Relaxed surfaces of Y2Ni4AlSi3 (P-4m2)

Miller indices refer to the conventional cell with roughly a = 3.9 Å, c = 9.6 Å. A slab's termination, or an adsorbate's site, needn't be the most stable one. Unless it was free, the lattice is the bulk crystal's, which may come from another functional.

A (112) slab (5 Al, 20 Ni, 15 Si and 10 Y atoms), relaxed in PBEsol:
50
Lattice="5.5459 0 0 0 11.0775 0 0 0 26.0835" pbc="T T F"
Si 4.157 0.342 7.797
Ni 4.225 5.911 7.9
Al 2.662 4.161 8.091
Y 1.389 1.272 8.236
Si 0.082 4.172 8.228
Y 1.366 7.077 8.376
Ni 2.849 9.718 8.424
Ni 5.457 9.71 8.429
Ni 4.15 2.404 8.609
Si 4.137 7.932 8.846
Ni 1.42 4.626 10.112
Si 1.387 10.026 10.103
Si 2.776 2.747 10.536
Al 0.004 2.762 10.518
Y 4.147 5.543 10.605
Ni 2.787 8.289 10.711
Ni 5.517 8.288 10.7
Y 4.166 11.055 10.714
Ni 1.389 0.959 11.161
Si 1.383 6.568 11.28
Ni 4.171 3.152 12.385
Si 4.157 8.714 12.516
Si 0.023 1.374 13.042
Al 2.76 1.374 13.042
Y 1.382 4.155 13.029
Ni 2.81 6.913 13.042
Ni 5.503 6.913 13.042
Y 1.382 9.67 13.055
Si 4.157 5.111 13.568
Ni 4.171 10.674 13.699
Si 1.383 7.258 14.804
Ni 1.389 1.788 14.922
Y 4.166 2.77 15.369
Ni 2.787 5.536 15.372
Ni 5.517 5.537 15.384
Si 2.776 0 15.547
Y 4.147 8.282 15.479
Al 0.004 11.063 15.565
Si 1.387 3.799 15.981
Ni 1.42 9.199 15.971
Si 4.137 5.893 17.238
Ni 4.15 0.343 17.474
Ni 2.849 4.107 17.659
Ni 5.457 4.115 17.654
Y 1.366 6.748 17.707
Y 1.389 1.476 17.848
Si 0.082 9.653 17.855
Al 2.662 9.664 17.993
Ni 4.225 7.914 18.184
Si 4.157 2.405 18.286

A (001) slab (2 Al, 8 Ni, 6 Si and 4 Y atoms), relaxed in PBEsol with the first 10 atoms held:
20
Lattice="3.9216 0 0 0 3.9216 0 0 0 33.3469" pbc="T T F"
Y 0 1.961 12.365
Ni 1.961 0 13.496
Si 0 0 14.802
Al 1.961 1.961 14.802
Ni 0 1.961 16.108
Y 1.961 0 17.239
Si 0 1.961 18.38
Ni 0 0 19.596
Ni 1.961 1.961 19.596
Si 1.961 0 20.813
Y 1.961 0 7.908
Si 0 1.961 8.79
Ni 0 0 10.001
Ni 1.961 1.961 10.002
Si 1.961 0 11.252
Y 0 1.961 21.947
Ni 1.961 0 23.091
Si 0 0 24.433
Al 1.961 1.961 24.423
Ni 0 1.961 25.641

A (103) slab (5 Al, 20 Ni, 15 Si and 10 Y atoms), relaxed in PBEsol with the first 16 atoms held:
50
Lattice="3.9216 0 0 0 15.1776 0 0 0 26.4494" pbc="T T F"
Ni 1.961 3.854 11.14
Al 1.961 1.509 11.366
Ni 0 9.098 11.366
Ni 1.961 7.578 12.605
Si 0 15.167 12.605
Ni 0 12.822 12.832
Si 1.961 5.29 12.901
Y 1.961 10.588 13.194
Y 0 3.049 13.256
Si 0 8.347 13.549
Ni 1.961 0.815 13.617
Ni 0 6.058 13.844
Al 1.961 13.647 13.844
Ni 1.961 4.539 15.083
Si 0 12.127 15.083
Ni 0 9.783 15.31
Si 0 6.141 7.857
Ni 1.961 13.582 7.932
Ni 0 3.791 7.997
Si 1.961 11.349 8.059
Y 1.961 1.552 8.332
Y 0 9.102 8.364
Si 0 14.442 8.546
Ni 1.961 7.001 8.56
Ni 0 12.126 8.848
Al 1.961 4.651 8.853
Si 0 3.041 10.152
Ni 1.961 10.575 10.182
Ni 0 0.693 10.316
Si 1.961 8.301 10.417
Y 1.961 13.635 10.719
Y 0 6.091 10.861
Si 0 11.383 11.059
Si 1.961 2.249 15.386
Y 1.961 7.543 15.632
Y 0 0.005 15.725
Si 0 5.322 16.032
Ni 1.961 12.941 16.135
Ni 0 3.047 16.272
Al 1.961 10.594 16.288
Ni 1.961 1.512 17.602
Si 0 9.069 17.601
Ni 0 6.718 17.826
Si 1.961 14.381 17.894
Y 1.961 4.493 18.078
Y 0 12.133 18.091
Si 0 2.288 18.404
Ni 0 0.055 18.516
Ni 1.961 9.864 18.473
Al 1.961 7.528 18.821

A (100) slab (3 Al, 12 Ni, 9 Si and 6 Y atoms), relaxed in PBEsol with the first 10 atoms held:
30
Lattice="3.9216 0 0 0 9.5892 0 0 0 25.1039" pbc="T T F"
Ni 0 0 11.572
Y 1.961 2.357 11.572
Si 0 4.795 11.572
Ni 1.961 6.1 11.572
Si 1.961 8.372 11.572
Ni 1.961 0 13.532
Si 0 1.217 13.532
Ni 0 3.489 13.532
Al 1.961 4.795 13.532
Y 0 7.232 13.532
Ni 1.961 6.077 7.515
Si 0 4.817 7.638
Si 1.961 8.446 7.637
Y 1.961 2.333 7.729
Ni 0 9.519 7.916
Ni 1.961 0.024 9.644
Ni 0 3.522 9.562
Al 1.961 4.843 9.552
Y 0 7.228 9.568
Si 0 1.278 9.68
Si 1.961 8.288 15.394
Ni 0 9.547 15.431
Y 1.961 2.363 15.54
Si 0 4.767 15.532
Ni 1.961 6.04 15.618
Ni 1.961 0.032 17.166
Y 0 7.326 17.329
Si 0 1.059 17.475
Ni 0 3.37 17.453
Al 1.961 4.747 17.631

A (104) slab (5 Al, 20 Ni, 15 Si and 10 Y atoms), relaxed in PBEsol with the first 16 atoms held:
50
Lattice="3.9216 0 0 0 18.3851 0 0 0 25.634" pbc="T T F"
Si 1.961 16.06 11.741
Al 1.961 9.175 11.756
Ni 1.961 11.529 11.848
Y 0 13.792 11.791
Ni 1.961 18.368 11.756
Y 1.961 2.885 12.745
Ni 0 5.148 12.688
Si 0 0.617 12.795
Si 0 7.502 12.779
Ni 0 16.695 12.779
Al 1.961 5.829 13.802
Y 0 10.446 13.836
Si 1.961 12.714 13.786
Ni 1.961 15.022 13.802
Ni 1.961 8.183 13.893
Ni 0 1.802 14.733
Si 1.961 4.357 7.755
Y 0 2.247 7.948
Ni 1.961 6.593 7.954
Ni 0 5.034 8.647
Si 0 7.36 8.686
Ni 0 11.902 8.696
Y 1.961 9.642 8.759
Si 0 14.256 8.864
Si 1.961 0.981 9.686
Al 1.961 12.635 9.661
Ni 1.961 15.008 9.707
Ni 1.961 3.275 9.771
Y 0 17.114 9.812
Ni 0 8.542 10.626
Ni 0 1.628 10.735
Y 1.961 6.223 10.702
Si 0 10.885 10.748
Si 0 3.963 10.753
Ni 0 13.379 14.781
Si 0 15.673 14.839
Y 1.961 17.931 14.753
Si 0 4.164 14.872
Y 0 7.115 15.776
Al 1.961 2.507 15.903
Ni 1.961 4.854 15.873
Si 1.961 9.355 15.85
Ni 1.961 11.684 15.889
Ni 0 10.111 16.591
Y 1.961 14.562 16.738
Si 0 12.335 16.791
Ni 0 16.811 16.799
Si 0 0.788 16.904
Ni 1.961 1.386 17.925
Al 1.961 17.454 17.883
